Relaxed structures from a DFT study of CCHCHCHCCC adsorbed on Mo(110)

They can include metastable forms and reference structures, such as a clean host or a free molecule. Learned potentials proposed many of the starting structures, and made any amorphous part.

A slab (C7H3Mo64), relaxed in rev-vdW-DF2 with the first 32 atoms held:
74
Lattice="10.9074 0 0 -3.6358 10.2836 0 0 0 22.5" pbc="T T F"
Mo 0 0 6
Mo 2.727 0 6
Mo 5.454 0 6
Mo 8.181 0 6
Mo -0.909 2.571 6
Mo 1.818 2.571 6
Mo 4.545 2.571 6
Mo 7.272 2.571 6
Mo -1.818 5.142 6
Mo 0.909 5.142 6
Mo 3.636 5.142 6
Mo 6.363 5.142 6
Mo -2.727 7.713 6
Mo 0 7.713 6
Mo 2.727 7.713 6
Mo 5.454 7.713 6
Mo 0.909 1.285 8.226
Mo 3.636 1.285 8.226
Mo 6.363 1.285 8.226
Mo 9.089 1.285 8.226
Mo 0 3.856 8.226
Mo 2.727 3.856 8.226
Mo 5.454 3.856 8.226
Mo 8.181 3.856 8.226
Mo -0.909 6.427 8.226
Mo 1.818 6.427 8.226
Mo 4.545 6.427 8.226
Mo 7.272 6.427 8.226
Mo -1.818 8.998 8.226
Mo 0.909 8.998 8.226
Mo 3.636 8.998 8.226
Mo 6.363 8.998 8.226
Mo 5.471 0.022 10.437
Mo 9.985 2.559 10.444
Mo 2.738 7.733 10.44
Mo 4.524 10.259 10.42
Mo 2.733 0 10.457
Mo 1.805 2.589 10.466
Mo 4.535 2.577 10.466
Mo 7.28 2.561 10.492
Mo -1.813 5.125 10.467
Mo 3.646 5.148 10.469
Mo 6.373 5.128 10.464
Mo 0.913 5.18 10.465
Mo -2.72 7.694 10.478
Mo 0.005 7.711 10.489
Mo 5.458 7.704 10.46
Mo 7.25 10.28 10.456
Mo 0.909 1.241 12.607
Mo 3.597 1.304 12.588
Mo 6.371 1.263 12.591
Mo 0.007 3.84 12.645
Mo 5.454 3.843 12.617
Mo 8.125 3.894 12.639
Mo 4.546 6.391 12.604
Mo 7.288 6.4 12.607
Mo 0.935 9.017 12.616
Mo 3.674 8.997 12.588
Mo 6.31 8.996 12.603
Mo 9.097 1.304 12.688
Mo 2.719 3.773 12.699
Mo 1.877 6.4 12.669
Mo -1.93 9.049 12.672
Mo -0.935 6.391 12.788
C -0.612 2.258 14.023
C -0.592 8.301 13.965
C 0.461 7.464 14.239
C 0.542 6.088 14.443
C 1.289 3.788 14.602
H 2.112 3.058 14.808
C -0.087 3.296 14.823
C 1.561 5.207 14.846
H 2.347 5.523 15.54
H -0.697 3.845 15.554

A slab (C7H3Mo64), relaxed in rev-vdW-DF2 with the first 32 atoms held:
74
Lattice="10.9074 0 0 -3.6358 10.2836 0 0 0 22.5" pbc="T T F"
Mo 0 0 6
Mo 2.727 0 6
Mo 5.454 0 6
Mo 8.181 0 6
Mo -0.909 2.571 6
Mo 1.818 2.571 6
Mo 4.545 2.571 6
Mo 7.272 2.571 6
Mo -1.818 5.142 6
Mo 0.909 5.142 6
Mo 3.636 5.142 6
Mo 6.363 5.142 6
Mo -2.727 7.713 6
Mo 0 7.713 6
Mo 2.727 7.713 6
Mo 5.454 7.713 6
Mo 0.909 1.285 8.226
Mo 3.636 1.285 8.226
Mo 6.363 1.285 8.226
Mo 9.089 1.285 8.226
Mo 0 3.856 8.226
Mo 2.727 3.856 8.226
Mo 5.454 3.856 8.226
Mo 8.181 3.856 8.226
Mo -0.909 6.427 8.226
Mo 1.818 6.427 8.226
Mo 4.545 6.427 8.226
Mo 7.272 6.427 8.226
Mo -1.818 8.998 8.226
Mo 0.909 8.998 8.226
Mo 3.636 8.998 8.226
Mo 6.363 8.998 8.226
Mo 5.464 0.04 10.43
Mo 1.854 2.577 10.446
Mo 9.068 5.106 10.41
Mo -0.015 7.7 10.448
Mo 5.455 7.693 10.445
Mo -0.907 2.573 10.472
Mo 4.55 2.577 10.455
Mo 7.266 2.57 10.465
Mo 6.351 5.134 10.469
Mo 0.902 5.151 10.473
Mo 3.632 5.152 10.471
Mo 2.72 7.72 10.473
Mo 8.17 7.68 10.452
Mo -3.624 10.263 10.485
Mo -0.904 10.273 10.5
Mo 4.553 10.274 10.474
Mo 6.353 1.298 12.596
Mo 0.863 1.384 12.624
Mo 5.43 3.831 12.594
Mo -0.012 3.883 12.6
Mo 2.709 3.859 12.585
Mo 8.188 3.881 12.606
Mo 7.299 6.409 12.58
Mo 4.553 6.463 12.595
Mo 1.052 9.028 12.642
Mo 3.679 9 12.603
Mo 8.994 1.349 12.696
Mo -0.872 6.406 12.674
Mo 1.86 6.396 12.653
Mo -1.747 8.901 12.74
Mo 6.389 9.018 12.664
Mo 3.61 1.191 12.78
C 10.288 0.446 13.995
C -0.197 7.835 13.969
C 2 0.127 14.203
C -3.019 10.176 14.206
C 0.687 8.561 14.828
C 3.138 0.574 14.943
C 0.651 9.991 15.019
H 1.47 8.037 15.391
H 5.144 0.115 15.565
H 3.077 1.414 15.642

A slab (C7H3Mo64), relaxed in rev-vdW-DF2 with the first 32 atoms held:
74
Lattice="10.9074 0 0 -3.6358 10.2836 0 0 0 22.5" pbc="T T F"
Mo 0 0 6
Mo 2.727 0 6
Mo 5.454 0 6
Mo 8.181 0 6
Mo -0.909 2.571 6
Mo 1.818 2.571 6
Mo 4.545 2.571 6
Mo 7.272 2.571 6
Mo -1.818 5.142 6
Mo 0.909 5.142 6
Mo 3.636 5.142 6
Mo 6.363 5.142 6
Mo -2.727 7.713 6
Mo 0 7.713 6
Mo 2.727 7.713 6
Mo 5.454 7.713 6
Mo 0.909 1.285 8.226
Mo 3.636 1.285 8.226
Mo 6.363 1.285 8.226
Mo 9.089 1.285 8.226
Mo 0 3.856 8.226
Mo 2.727 3.856 8.226
Mo 5.454 3.856 8.226
Mo 8.181 3.856 8.226
Mo -0.909 6.427 8.226
Mo 1.818 6.427 8.226
Mo 4.545 6.427 8.226
Mo 7.272 6.427 8.226
Mo -1.818 8.998 8.226
Mo 0.909 8.998 8.226
Mo 3.636 8.998 8.226
Mo 6.363 8.998 8.226
Mo -0.005 0.025 10.44
Mo -1.8 5.135 10.434
Mo 6.371 5.152 10.442
Mo -0.939 10.271 10.437
Mo 8.199 0.001 10.474
Mo 4.528 2.543 10.453
Mo 1.82 2.568 10.48
Mo 7.254 2.595 10.496
Mo 9.985 2.575 10.47
Mo 0.91 5.138 10.455
Mo 3.626 5.139 10.459
Mo -2.723 7.747 10.456
Mo 0.003 7.71 10.459
Mo 2.724 7.719 10.453
Mo 5.464 7.715 10.473
Mo 1.795 10.278 10.454
Mo 9.136 1.218 12.634
Mo 0.895 1.264 12.613
Mo -0.037 3.855 12.615
Mo 2.667 3.915 12.626
Mo -0.896 6.407 12.608
Mo 1.815 6.425 12.612
Mo 7.413 6.355 12.559
Mo -1.806 9.029 12.564
Mo 0.909 9.01 12.596
Mo 3.573 9.032 12.61
Mo 3.666 1.34 12.666
Mo 6.448 1.262 12.664
Mo 5.388 3.928 12.681
Mo 4.461 6.507 12.656
Mo 6.307 8.921 12.732
Mo 8.245 3.772 12.774
C 5.014 2.26 13.977
C 6.055 7.312 14.028
C 6.597 4.678 14.262
C 6.09 5.984 14.276
C 6.044 1.781 14.838
C 7.319 2.442 15.016
C 7.533 3.868 14.967
H 5.898 0.866 15.426
H 8.07 1.873 15.576
H 8.278 4.295 15.646

A slab (C7H3Mo64), relaxed in rev-vdW-DF2 with the first 32 atoms held:
74
Lattice="10.9074 0 0 -3.6358 10.2836 0 0 0 22.5" pbc="T T F"
Mo 0 0 6
Mo 2.727 0 6
Mo 5.454 0 6
Mo 8.181 0 6
Mo -0.909 2.571 6
Mo 1.818 2.571 6
Mo 4.545 2.571 6
Mo 7.272 2.571 6
Mo -1.818 5.142 6
Mo 0.909 5.142 6
Mo 3.636 5.142 6
Mo 6.363 5.142 6
Mo -2.727 7.713 6
Mo 0 7.713 6
Mo 2.727 7.713 6
Mo 5.454 7.713 6
Mo 0.909 1.285 8.226
Mo 3.636 1.285 8.226
Mo 6.363 1.285 8.226
Mo 9.089 1.285 8.226
Mo 0 3.856 8.226
Mo 2.727 3.856 8.226
Mo 5.454 3.856 8.226
Mo 8.181 3.856 8.226
Mo -0.909 6.427 8.226
Mo 1.818 6.427 8.226
Mo 4.545 6.427 8.226
Mo 7.272 6.427 8.226
Mo -1.818 8.998 8.226
Mo 0.909 8.998 8.226
Mo 3.636 8.998 8.226
Mo 6.363 8.998 8.226
Mo 0.907 5.136 10.445
Mo -2.703 7.744 10.437
Mo -0.001 7.682 10.43
Mo 4.558 10.278 10.445
Mo 0 0.007 10.453
Mo 4.541 2.538 10.453
Mo 1.811 2.57 10.457
Mo 7.262 2.595 10.475
Mo 9.981 2.587 10.469
Mo 3.631 5.137 10.463
Mo 6.368 5.143 10.486
Mo -1.817 5.154 10.461
Mo 2.722 7.706 10.475
Mo 5.458 7.706 10.462
Mo -0.903 10.264 10.479
Mo 1.814 10.266 10.462
Mo 6.47 1.223 12.595
Mo 0.928 1.294 12.605
Mo 3.567 1.343 12.646
Mo 9.119 1.263 12.605
Mo -0.052 3.861 12.62
Mo 2.683 3.896 12.598
Mo -0.861 6.431 12.587
Mo 1.811 6.439 12.612
Mo 7.275 6.445 12.591
Mo 3.732 8.927 12.629
Mo -1.806 8.989 12.573
Mo 6.36 9.014 12.597
Mo 5.329 3.841 12.713
Mo 4.532 6.442 12.733
Mo 0.942 9.013 12.692
Mo 8.269 3.805 12.834
C 4.989 0.225 14.033
C 5.923 5.442 13.961
C 6.04 2.636 14.332
C 5.224 1.504 14.372
C 7.116 5.398 14.738
C 7.282 2.888 15.018
C 7.811 4.188 15.136
H 7.473 6.297 15.269
H 7.767 2.086 15.586
H 8.713 4.316 15.739

A slab (C7H3Mo64), relaxed in rev-vdW-DF2 with the first 32 atoms held:
74
Lattice="10.9074 0 0 -3.6358 10.2836 0 0 0 22.5" pbc="T T F"
Mo 0 0 6
Mo 2.727 0 6
Mo 5.454 0 6
Mo 8.181 0 6
Mo -0.909 2.571 6
Mo 1.818 2.571 6
Mo 4.545 2.571 6
Mo 7.272 2.571 6
Mo -1.818 5.142 6
Mo 0.909 5.142 6
Mo 3.636 5.142 6
Mo 6.363 5.142 6
Mo -2.727 7.713 6
Mo 0 7.713 6
Mo 2.727 7.713 6
Mo 5.454 7.713 6
Mo 0.909 1.285 8.226
Mo 3.636 1.285 8.226
Mo 6.363 1.285 8.226
Mo 9.089 1.285 8.226
Mo 0 3.856 8.226
Mo 2.727 3.856 8.226
Mo 5.454 3.856 8.226
Mo 8.181 3.856 8.226
Mo -0.909 6.427 8.226
Mo 1.818 6.427 8.226
Mo 4.545 6.427 8.226
Mo 7.272 6.427 8.226
Mo -1.818 8.998 8.226
Mo 0.909 8.998 8.226
Mo 3.636 8.998 8.226
Mo 6.363 8.998 8.226
Mo 2.73 -0.001 10.449
Mo 4.542 2.55 10.437
Mo 7.253 2.551 10.448
Mo 9.982 2.559 10.437
Mo -2.713 7.724 10.43
Mo 2.738 7.723 10.445
Mo 0.001 0.003 10.456
Mo 8.181 -0.001 10.456
Mo 1.803 2.562 10.475
Mo 0.903 5.132 10.494
Mo 3.624 5.142 10.507
Mo 6.353 5.14 10.476
Mo 9.083 5.141 10.466
Mo 0.032 7.716 10.458
Mo 5.452 7.718 10.474
Mo 1.817 10.275 10.466
Mo 0.922 1.254 12.607
Mo 3.661 1.269 12.599
Mo 6.386 1.256 12.587
Mo 9.103 1.303 12.595
Mo 8.195 3.799 12.584
Mo -1.822 8.999 12.576
Mo 0.903 8.996 12.588
Mo 3.619 8.987 12.612
Mo 6.344 9.041 12.606
Mo 0.079 3.808 12.733
Mo 2.82 3.757 12.678
Mo 5.463 3.853 12.674
Mo -0.979 6.432 12.675
Mo 1.737 6.401 12.721
Mo 4.478 6.491 12.701
Mo 7.239 6.589 12.681
C 1.564 4.645 14.021
C 5.811 5.533 13.965
C 7.062 4.968 14.193
C 8.399 5.427 14.168
C -1.131 5.136 14.527
H -0.848 4.057 14.724
C 1.233 5.702 14.91
C -0.15 6.105 14.965
H -0.457 6.991 15.527
H 1.951 6.125 15.622
